Relaxed crystal structures

Gd7TmMo12O48 (Cm), relaxed in r2SCAN:
{"group": "Cm", "cell": {"a": 23.703, "b": 10.494, "c": 10.478, "beta": 116.09}, "sites": [["Gd", "2a", 0, 0, 0], ["Gd", "2a", 0.0014, 0, 0.3753], ["Gd", "2a", 0.5004, 0, 0.5009], ["Gd", "4b", 0.2394, 0.1872, 0.9254], ["Gd", "4b", 0.2399, 0.3125, 0.4259], ["Tm", "2a", 0.5028, 0, 0.8776], ["Mo", "2a", 0.1921, 0, 0.171], ["Mo", "2a", 0.1924, 0, 0.5859], ["Mo", "2a", 0.691, 0, 0.0844], ["Mo", "2a", 0.6926, 0, 0.6711], ["Mo", "4b", 0.0474, 0.209, 0.7354], ["Mo", "4b", 0.0479, 0.2943, 0.2321], ["Mo", "4b", 0.3704, 0.2505, 0.3055], ["Mo", "4b", 0.3718, 0.2455, 0.8076], ["O", "2a", 0.1101, 0, 0.1012], ["O", "2a", 0.1103, 0, 0.4906], ["O", "2a", 0.2141, 0, 0.7735], ["O", "2a", 0.215, 0, 0.0283], ["O", "2a", 0.6088, 0, 0.9887], ["O", "2a", 0.6104, 0, 0.6002], ["O", "2a", 0.7135, 0, 0.2724], ["O", "2a", 0.717, 0, 0.5307], ["O", "4b", 0.0173, 0.1353, 0.8424], ["O", "4b", 0.0169, 0.3656, 0.3389], ["O", "4b", 0.0183, 0.139, 0.5662], ["O", "4b", 0.0202, 0.3661, 0.0639], ["O", "4b", 0.0253, 0.1287, 0.2105], ["O", "4b", 0.0247, 0.3745, 0.7164], ["O", "4b", 0.1295, 0.1965, 0.8177], ["O", "4b", 0.13, 0.3059, 0.3183], ["O", "4b", 0.2213, 0.3616, 0.0437], ["O", "4b", 0.222, 0.1386, 0.2719], ["O", "4b", 0.2223, 0.1386, 0.5448], ["O", "4b", 0.2223, 0.3615, 0.772], ["O", "4b", 0.3222, 0.172, 0.8711], ["O", "4b", 0.3219, 0.3272, 0.3697], ["O", "4b", 0.3227, 0.1752, 0.1432], ["O", "4b", 0.3249, 0.3173, 0.6423], ["O", "4b", 0.4173, 0.3631, 0.9293], ["O", "4b", 0.4178, 0.1363, 0.43], ["O", "4b", 0.4186, 0.3644, 0.2787], ["O", "4b", 0.422, 0.1311, 0.7887]]}

PrGd7Mo12O48 (Cm), relaxed in r2SCAN:
{"group": "Cm", "cell": {"a": 23.834, "b": 10.541, "c": 10.551, "beta": 116.12}, "sites": [["Pr", "2a", 0, 0, 0], ["Gd", "2a", 0.0026, 0, 0.3781], ["Gd", "2a", 0.5015, 0, 0.5002], ["Gd", "2a", 0.5028, 0, 0.8777], ["Gd", "4b", 0.2398, 0.1874, 0.9257], ["Gd", "4b", 0.2405, 0.3122, 0.4264], ["Mo", "2a", 0.1931, 0, 0.5866], ["Mo", "2a", 0.195, 0, 0.1733], ["Mo", "2a", 0.6936, 0, 0.0876], ["Mo", "2a", 0.6936, 0, 0.6719], ["Mo", "4b", 0.0491, 0.2096, 0.7332], ["Mo", "4b", 0.0496, 0.2937, 0.2374], ["Mo", "4b", 0.3694, 0.2451, 0.8055], ["Mo", "4b", 0.3711, 0.2506, 0.3059], ["O", "2a", 0.1115, 0, 0.4915], ["O", "2a", 0.1134, 0, 0.1028], ["O", "2a", 0.2138, 0, 0.7727], ["O", "2a", 0.2178, 0, 0.0313], ["O", "2a", 0.6118, 0, 0.6015], ["O", "2a", 0.6118, 0, 0.9938], ["O", "2a", 0.7163, 0, 0.2747], ["O", "2a", 0.7171, 0, 0.5312], ["O", "4b", 0.0175, 0.1385, 0.8373], ["O", "4b", 0.0203, 0.3624, 0.0687], ["O", "4b", 0.0195, 0.3662, 0.3438], ["O", "4b", 0.0209, 0.1384, 0.5661], ["O", "4b", 0.0261, 0.3739, 0.7112], ["O", "4b", 0.027, 0.1292, 0.2181], ["O", "4b", 0.1307, 0.1968, 0.819], ["O", "4b", 0.1313, 0.3059, 0.319], ["O", "4b", 0.2227, 0.1381, 0.5449], ["O", "4b", 0.223, 0.3621, 0.0453], ["O", "4b", 0.223, 0.362, 0.7728], ["O", "4b", 0.224, 0.1382, 0.2738], ["O", "4b", 0.3204, 0.1686, 0.8671], ["O", "4b", 0.3233, 0.3199, 0.643], ["O", "4b", 0.3231, 0.3235, 0.3726], ["O", "4b", 0.3237, 0.1793, 0.142], ["O", "4b", 0.4146, 0.3597, 0.9298], ["O", "4b", 0.4186, 0.1351, 0.4263], ["O", "4b", 0.4195, 0.3656, 0.2831], ["O", "4b", 0.4198, 0.1339, 0.784]]}

Gd7GaMo12O48 (Cm), relaxed in r2SCAN:
{"group": "Cm", "cell": {"a": 23.305, "b": 10.543, "c": 10.563, "beta": 116.93}, "sites": [["Gd", "2a", 0, 0, 0], ["Gd", "2a", 0.0088, 0, 0.3918], ["Gd", "2a", 0.5025, 0, 0.5186], ["Gd", "4b", 0.2631, 0.1884, 0.9503], ["Gd", "4b", 0.2688, 0.3124, 0.4521], ["Ga", "2a", 0.5118, 0, 0.9691], ["Mo", "2a", 0.3028, 0, 0.2838], ["Mo", "2a", 0.3374, 0, 0.7371], ["Mo", "2a", 0.8059, 0, 0.791], ["Mo", "2a", 0.8151, 0, 0.2138], ["Mo", "4b", 0.1263, 0.2647, 0.0693], ["Mo", "4b", 0.1373, 0.2457, 0.5756], ["Mo", "4b", 0.4576, 0.2092, 0.1642], ["Mo", "4b", 0.4594, 0.2989, 0.6433], ["O", "2a", 0.2803, 0, 0.0946], ["O", "2a", 0.2985, 0, 0.8494], ["O", "2a", 0.3859, 0, 0.3818], ["O", "2a", 0.4243, 0, 0.8375], ["O", "2a", 0.7832, 0, 0.3407], ["O", "2a", 0.7923, 0, 0.6093], ["O", "2a", 0.8887, 0, 0.9015], ["O", "2a", 0.8993, 0, 0.3019], ["O", "4b", 0.0028, 0.3758, 0.096], ["O", "4b", 0.0041, 0.1291, 0.5664], ["O", "4b", 0.0687, 0.3775, 0.9541], ["O", "4b", 0.0861, 0.1345, 0.0958], ["O", "4b", 0.0884, 0.1416, 0.4389], ["O", "4b", 0.0909, 0.3662, 0.5991], ["O", "4b", 0.1749, 0.2109, 0.9923], ["O", "4b", 0.176, 0.3324, 0.2348], ["O", "4b", 0.1804, 0.1587, 0.7337], ["O", "4b", 0.192, 0.3137, 0.5227], ["O", "4b", 0.2714, 0.1375, 0.3228], ["O", "4b", 0.2728, 0.3621, 0.8254], ["O", "4b", 0.2893, 0.3614, 0.1115], ["O", "4b", 0.3116, 0.1361, 0.631], ["O", "4b", 0.3753, 0.1906, 0.0515], ["O", "4b", 0.3769, 0.324, 0.5303], ["O", "4b", 0.4748, 0.1352, 0.6508], ["O", "4b", 0.4752, 0.1521, 0.3331], ["O", "4b", 0.4782, 0.3734, 0.1729], ["O", "4b", 0.4799, 0.3597, 0.8151]]}

TlGd7Mo12O48 (Cm), relaxed in r2SCAN:
{"group": "Cm", "cell": {"a": 23.694, "b": 10.504, "c": 10.504, "beta": 116.2}, "sites": [["Tl", "2a", 0, 0, 0], ["Gd", "2a", 0.0007, 0, 0.3754], ["Gd", "2a", 0.5003, 0, 0.5015], ["Gd", "2a", 0.5001, 0, 0.876], ["Gd", "4b", 0.2618, 0.1874, 0.9533], ["Gd", "4b", 0.2617, 0.3125, 0.4522], ["Mo", "2a", 0.308, 0, 0.7055], ["Mo", "2a", 0.3089, 0, 0.2913], ["Mo", "2a", 0.8076, 0, 0.2056], ["Mo", "2a", 0.813, 0, 0.7952], ["Mo", "4b", 0.1292, 0.2458, 0.0704], ["Mo", "4b", 0.1314, 0.2512, 0.5716], ["Mo", "4b", 0.4535, 0.2078, 0.1423], ["Mo", "4b", 0.4538, 0.2934, 0.6433], ["O", "2a", 0.2855, 0, 0.1032], ["O", "2a", 0.2861, 0, 0.8493], ["O", "2a", 0.3901, 0, 0.7734], ["O", "2a", 0.3911, 0, 0.3837], ["O", "2a", 0.7846, 0, 0.348], ["O", "2a", 0.788, 0, 0.607], ["O", "2a", 0.8897, 0, 0.275], ["O", "2a", 0.8959, 0, 0.887], ["O", "4b", 0.0804, 0.1321, 0.0976], ["O", "4b", 0.0833, 0.3633, 0.9496], ["O", "4b", 0.083, 0.3643, 0.5989], ["O", "4b", 0.0841, 0.1358, 0.4495], ["O", "4b", 0.1775, 0.3183, 0.2337], ["O", "4b", 0.1776, 0.1721, 0.0043], ["O", "4b", 0.1791, 0.3282, 0.5056], ["O", "4b", 0.1799, 0.1778, 0.7346], ["O", "4b", 0.2778, 0.1384, 0.6046], ["O", "4b", 0.2776, 0.3616, 0.1047], ["O", "4b", 0.2797, 0.1386, 0.334], ["O", "4b", 0.2833, 0.3623, 0.8377], ["O", "4b", 0.3713, 0.1941, 0.064], ["O", "4b", 0.3715, 0.3061, 0.5637], ["O", "4b", 0.4755, 0.3734, 0.1647], ["O", "4b", 0.4759, 0.1276, 0.6651], ["O", "4b", 0.4823, 0.1365, 0.0316], ["O", "4b", 0.4826, 0.3636, 0.5321], ["O", "4b", 0.4846, 0.1366, 0.3106], ["O", "4b", 0.4851, 0.3643, 0.8113]]}

LaGd7Mo12O48 (Cm), relaxed in r2SCAN:
{"group": "Cm", "cell": {"a": 23.842, "b": 10.546, "c": 10.563, "beta": 116.09}, "sites": [["La", "2a", 0, 0, 0], ["Gd", "2a", 0.0037, 0, 0.3799], ["Gd", "2a", 0.5019, 0, 0.501], ["Gd", "2a", 0.5039, 0, 0.8798], ["Gd", "4b", 0.2404, 0.1875, 0.9268], ["Gd", "4b", 0.2413, 0.3121, 0.4278], ["Mo", "2a", 0.194, 0, 0.5879], ["Mo", "2a", 0.1959, 0, 0.1744], ["Mo", "2a", 0.6941, 0, 0.6728], ["Mo", "2a", 0.6946, 0, 0.089], ["Mo", "4b", 0.0499, 0.2101, 0.7336], ["Mo", "4b", 0.0505, 0.2942, 0.2395], ["Mo", "4b", 0.3697, 0.244, 0.8062], ["Mo", "4b", 0.3717, 0.2508, 0.3066], ["O", "2a", 0.1126, 0, 0.4918], ["O", "2a", 0.1143, 0, 0.1026], ["O", "2a", 0.2138, 0, 0.7734], ["O", "2a", 0.2192, 0, 0.0333], ["O", "2a", 0.6123, 0, 0.6016], ["O", "2a", 0.6128, 0, 0.9949], ["O", "2a", 0.7169, 0, 0.2758], ["O", "2a", 0.7183, 0, 0.5332], ["O", "4b", 0.0169, 0.1386, 0.8345], ["O", "4b", 0.0198, 0.3672, 0.3442], ["O", "4b", 0.0217, 0.3617, 0.0704], ["O", "4b", 0.0228, 0.1396, 0.5667], ["O", "4b", 0.0269, 0.3743, 0.7121], ["O", "4b", 0.028, 0.1298, 0.2214], ["O", "4b", 0.1314, 0.197, 0.8224], ["O", "4b", 0.1321, 0.3065, 0.3222], ["O", "4b", 0.2232, 0.3621, 0.7737], ["O", "4b", 0.2237, 0.138, 0.5464], ["O", "4b", 0.224, 0.3622, 0.0469], ["O", "4b", 0.2245, 0.1381, 0.2749], ["O", "4b", 0.3203, 0.167, 0.8662], ["O", "4b", 0.3234, 0.3233, 0.3729], ["O", "4b", 0.3243, 0.3189, 0.6437], ["O", "4b", 0.3246, 0.1801, 0.1424], ["O", "4b", 0.4141, 0.3587, 0.9312], ["O", "4b", 0.419, 0.1352, 0.427], ["O", "4b", 0.4203, 0.3659, 0.2853], ["O", "4b", 0.4208, 0.1335, 0.7866]]}

Gd7ScMo12O48 (Cm), relaxed in r2SCAN:
{"group": "Cm", "cell": {"a": 23.574, "b": 10.47, "c": 10.443, "beta": 115.98}, "sites": [["Gd", "2a", 0, 0, 0], ["Gd", "2a", 0.0031, 0, 0.3764], ["Gd", "2a", 0.5006, 0, 0.5032], ["Gd", "4b", 0.2402, 0.1871, 0.9247], ["Gd", "4b", 0.2416, 0.3125, 0.4261], ["Sc", "2a", 0.5046, 0, 0.8828], ["Mo", "2a", 0.193, 0, 0.1708], ["Mo", "2a", 0.1938, 0, 0.5859], ["Mo", "2a", 0.6891, 0, 0.0813], ["Mo", "2a", 0.6942, 0, 0.6711], ["Mo", "4b", 0.0477, 0.2103, 0.7365], ["Mo", "4b", 0.0487, 0.2963, 0.2311], ["Mo", "4b", 0.3714, 0.2515, 0.3043], ["Mo", "4b", 0.3749, 0.24, 0.8089], ["O", "2a", 0.1106, 0, 0.1001], ["O", "2a", 0.1116, 0, 0.4887], ["O", "2a", 0.2142, 0, 0.7732], ["O", "2a", 0.2163, 0, 0.0284], ["O", "2a", 0.6063, 0, 0.9842], ["O", "2a", 0.6116, 0, 0.5982], ["O", "2a", 0.712, 0, 0.2697], ["O", "2a", 0.7208, 0, 0.5334], ["O", "4b", 0.0164, 0.3669, 0.3365], ["O", "4b", 0.0166, 0.1348, 0.8414], ["O", "4b", 0.0191, 0.1413, 0.566], ["O", "4b", 0.0227, 0.3692, 0.063], ["O", "4b", 0.0253, 0.3761, 0.72], ["O", "4b", 0.0264, 0.13, 0.2094], ["O", "4b", 0.1301, 0.1966, 0.8196], ["O", "4b", 0.1311, 0.3073, 0.3214], ["O", "4b", 0.2201, 0.3617, 0.0414], ["O", "4b", 0.2231, 0.139, 0.2719], ["O", "4b", 0.2241, 0.139, 0.5457], ["O", "4b", 0.2239, 0.3613, 0.7721], ["O", "4b", 0.3223, 0.3315, 0.3656], ["O", "4b", 0.3234, 0.1673, 0.8683], ["O", "4b", 0.3238, 0.1753, 0.1419], ["O", "4b", 0.3294, 0.3087, 0.6406], ["O", "4b", 0.4173, 0.3612, 0.9299], ["O", "4b", 0.4179, 0.1373, 0.4313], ["O", "4b", 0.4203, 0.3641, 0.277], ["O", "4b", 0.4281, 0.1258, 0.7988]]}

Gd7YMo12O48 (Cm), relaxed in r2SCAN:
{"group": "Cm", "cell": {"a": 23.751, "b": 10.507, "c": 10.501, "beta": 116.17}, "sites": [["Gd", "2a", 0, 0, 0], ["Gd", "2a", 0.0006, 0, 0.375], ["Gd", "2a", 0.5002, 0, 0.5003], ["Gd", "4b", 0.2388, 0.1873, 0.9256], ["Gd", "4b", 0.2391, 0.3125, 0.4259], ["Y", "2a", 0.5013, 0, 0.8762], ["Mo", "2a", 0.1918, 0, 0.1712], ["Mo", "2a", 0.1918, 0, 0.5862], ["Mo", "2a", 0.6912, 0, 0.0855], ["Mo", "2a", 0.692, 0, 0.6713], ["Mo", "4b", 0.0471, 0.2081, 0.7347], ["Mo", "4b", 0.0473, 0.2932, 0.2334], ["Mo", "4b", 0.3703, 0.248, 0.8071], ["Mo", "4b", 0.3697, 0.2502, 0.3061], ["O", "2a", 0.1098, 0, 0.1016], ["O", "2a", 0.1098, 0, 0.4917], ["O", "2a", 0.2145, 0, 0.0286], ["O", "2a", 0.2142, 0, 0.7739], ["O", "2a", 0.6091, 0, 0.9907], ["O", "2a", 0.6099, 0, 0.6011], ["O", "2a", 0.7138, 0, 0.2733], ["O", "2a", 0.7154, 0, 0.5297], ["O", "4b", 0.0174, 0.1358, 0.8428], ["O", "4b", 0.0171, 0.3646, 0.3412], ["O", "4b", 0.0176, 0.1374, 0.5662], ["O", "4b", 0.0185, 0.3647, 0.0653], ["O", "4b", 0.0244, 0.3734, 0.7137], ["O", "4b", 0.0247, 0.1279, 0.2112], ["O", "4b", 0.1291, 0.1958, 0.8165], ["O", "4b", 0.1293, 0.3052, 0.3171], ["O", "4b", 0.221, 0.3617, 0.0442], ["O", "4b", 0.2215, 0.1384, 0.2721], ["O", "4b", 0.2215, 0.1384, 0.5447], ["O", "4b", 0.2217, 0.3617, 0.7722], ["O", "4b", 0.3217, 0.1742, 0.8724], ["O", "4b", 0.3218, 0.1756, 0.1437], ["O", "4b", 0.3216, 0.3255, 0.3718], ["O", "4b", 0.3229, 0.321, 0.6433], ["O", "4b", 0.4174, 0.1358, 0.4291], ["O", "4b", 0.4172, 0.364, 0.9289], ["O", "4b", 0.4177, 0.3645, 0.2795], ["O", "4b", 0.4193, 0.1334, 0.7841]]}

Gd7InMo12O48 (Cm), relaxed in r2SCAN:
{"group": "Cm", "cell": {"a": 23.618, "b": 10.481, "c": 10.463, "beta": 116.04}, "sites": [["Gd", "2a", 0, 0, 0], ["Gd", "2a", 0.0022, 0, 0.3757], ["Gd", "2a", 0.5001, 0, 0.5015], ["Gd", "4b", 0.2398, 0.1871, 0.924], ["Gd", "4b", 0.2407, 0.3124, 0.4254], ["In", "2a", 0.5043, 0, 0.88], ["Mo", "2a", 0.1928, 0, 0.1705], ["Mo", "2a", 0.1931, 0, 0.5854], ["Mo", "2a", 0.6889, 0, 0.081], ["Mo", "2a", 0.6935, 0, 0.6703], ["Mo", "4b", 0.0475, 0.2096, 0.7358], ["Mo", "4b", 0.0481, 0.2952, 0.2314], ["Mo", "4b", 0.3706, 0.2514, 0.3042], ["Mo", "4b", 0.3736, 0.242, 0.8075], ["O", "2a", 0.1105, 0, 0.1007], ["O", "2a", 0.1109, 0, 0.4897], ["O", "2a", 0.2143, 0, 0.7729], ["O", "2a", 0.2157, 0, 0.0277], ["O", "2a", 0.606, 0, 0.9846], ["O", "2a", 0.611, 0, 0.5983], ["O", "2a", 0.712, 0, 0.269], ["O", "2a", 0.7191, 0, 0.5313], ["O", "4b", 0.0164, 0.3661, 0.3377], ["O", "4b", 0.0173, 0.1352, 0.8424], ["O", "4b", 0.0183, 0.14, 0.566], ["O", "4b", 0.0209, 0.367, 0.0631], ["O", "4b", 0.0251, 0.3755, 0.7173], ["O", "4b", 0.0258, 0.1291, 0.2099], ["O", "4b", 0.1299, 0.1962, 0.8174], ["O", "4b", 0.1304, 0.3068, 0.3194], ["O", "4b", 0.2196, 0.362, 0.0407], ["O", "4b", 0.2228, 0.1388, 0.2714], ["O", "4b", 0.223, 0.1388, 0.5444], ["O", "4b", 0.2232, 0.3614, 0.7714], ["O", "4b", 0.3219, 0.3304, 0.3666], ["O", "4b", 0.3231, 0.169, 0.8692], ["O", "4b", 0.3229, 0.176, 0.1416], ["O", "4b", 0.3271, 0.3123, 0.6408], ["O", "4b", 0.4174, 0.137, 0.4298], ["O", "4b", 0.4173, 0.3619, 0.9287], ["O", "4b", 0.4194, 0.3642, 0.2772], ["O", "4b", 0.4251, 0.1282, 0.791]]}

Gd7LuMo12O48 (Cm), relaxed in r2SCAN:
{"group": "Cm", "cell": {"a": 23.699, "b": 10.493, "c": 10.476, "beta": 116.09}, "sites": [["Gd", "2a", 0, 0, 0], ["Gd", "2a", 0.0016, 0, 0.3754], ["Gd", "2a", 0.5004, 0, 0.5009], ["Gd", "4b", 0.2394, 0.1872, 0.9254], ["Gd", "4b", 0.24, 0.3125, 0.4259], ["Lu", "2a", 0.5029, 0, 0.8777], ["Mo", "2a", 0.1922, 0, 0.171], ["Mo", "2a", 0.1925, 0, 0.586], ["Mo", "2a", 0.6909, 0, 0.0842], ["Mo", "2a", 0.6927, 0, 0.6711], ["Mo", "4b", 0.0475, 0.209, 0.7356], ["Mo", "4b", 0.0479, 0.2944, 0.2321], ["Mo", "4b", 0.3705, 0.2506, 0.3055], ["Mo", "4b", 0.3719, 0.2453, 0.8077], ["O", "2a", 0.1101, 0, 0.1011], ["O", "2a", 0.1105, 0, 0.4905], ["O", "2a", 0.2141, 0, 0.7735], ["O", "2a", 0.2151, 0, 0.0284], ["O", "2a", 0.6087, 0, 0.9882], ["O", "2a", 0.6104, 0, 0.5999], ["O", "2a", 0.7134, 0, 0.2722], ["O", "2a", 0.7172, 0, 0.5309], ["O", "4b", 0.0172, 0.1352, 0.8422], ["O", "4b", 0.0168, 0.3657, 0.3386], ["O", "4b", 0.0184, 0.1391, 0.5663], ["O", "4b", 0.0205, 0.3662, 0.0638], ["O", "4b", 0.0254, 0.1288, 0.2104], ["O", "4b", 0.0247, 0.3746, 0.7165], ["O", "4b", 0.1296, 0.1964, 0.8181], ["O", "4b", 0.13, 0.306, 0.3187], ["O", "4b", 0.2213, 0.3617, 0.0436], ["O", "4b", 0.222, 0.1386, 0.2719], ["O", "4b", 0.2224, 0.1386, 0.5449], ["O", "4b", 0.2223, 0.3615, 0.772], ["O", "4b", 0.3223, 0.1718, 0.871], ["O", "4b", 0.322, 0.3274, 0.3696], ["O", "4b", 0.3228, 0.1753, 0.1432], ["O", "4b", 0.3251, 0.317, 0.6423], ["O", "4b", 0.4173, 0.3631, 0.9294], ["O", "4b", 0.4178, 0.1364, 0.4301], ["O", "4b", 0.4188, 0.3644, 0.2787], ["O", "4b", 0.4223, 0.131, 0.7891]]}
